Relaxed structures: P4/nmm NdOCl(001) on P4/nmm PrOCl(001)

1 cell of NdOCl(001) on 1 of PrOCl(001), with [010] along [100]; the film is strained by +0.9% and +0.9% in the plane and −0.9% along its normal. The learned potential PET-MAD placed the film on the substrate, for up to three pairs of terminations. DFT then relaxed up to 6 Å on each side of the interface, with the rest of the substrate held and the rest of the film rigid, and the same atoms of each slab alone.

The interface (12 Cl, 6 Nd, 12 O and 6 Pr atoms), relaxed in r2SCAN+rVV10:
36
Lattice="4.0679 0 0 0 4.0679 0 0 0 53.76" pbc="T T F"
Cl 2.034 0.002 7.053
Pr 0.004 2.033 8.477
O 0.006 0.001 9.706
O 2.038 2.034 9.704
Pr 2.035 0.001 10.927
Cl 0 2.034 12.301
Cl 2.034 0 14.048
Pr 0 2.034 15.377
O 0 0 16.576
O 2.034 2.034 16.576
Pr 2.034 0 17.776
Cl 0 2.034 19.104
Cl 2.034 0 20.852
Pr 0.001 2.034 22.202
O 0.001 0 23.408
O 2.035 2.034 23.408
Pr 2.035 0.001 24.615
Cl 0.002 2.035 25.962
Cl 2.036 0.001 27.709
Nd 0.002 2.035 29.04
O 0.002 0.001 30.213
O 2.036 2.035 30.213
Nd 2.037 0.001 31.383
Cl 0.003 2.036 32.705
Cl 2.036 0.001 34.425
Nd 0.002 2.035 35.749
O 0.003 0.001 36.918
O 2.036 2.036 36.917
Nd 2.037 0.002 38.085
Cl 0.003 2.036 39.409
Cl 2.036 0.001 41.129
Nd 0.002 2.035 42.512
O 0.005 0.002 43.735
O 2.041 2.036 43.733
Nd 2.036 0.002 44.962
Cl 0.001 2.038 46.387

The strained slab of P4/nmm NdOCl(001) alone (6 Cl, 6 Nd and 6 O atoms), relaxed in r2SCAN+rVV10:
18
Lattice="4.0679 0 0 0 4.0679 0 0 0 32" pbc="T T F"
Cl 2.038 0.003 6.71
Nd 0.003 2.038 8.122
O 0.004 0.004 9.289
O 2.038 2.038 9.289
Nd 2.038 0.004 10.457
Cl 0.003 2.038 11.787
Cl 2.037 0.003 13.507
Nd 0.003 2.037 14.831
O 0.003 0.002 16
O 2.037 2.038 15.998
Nd 2.037 0.004 17.167
Cl 0.003 2.038 18.491
Cl 2.037 0.003 20.211
Nd 0.002 2.037 21.594
O 0.006 0.004 22.817
O 2.041 2.038 22.815
Nd 2.036 0.003 24.043
Cl 0.001 2.039 25.469
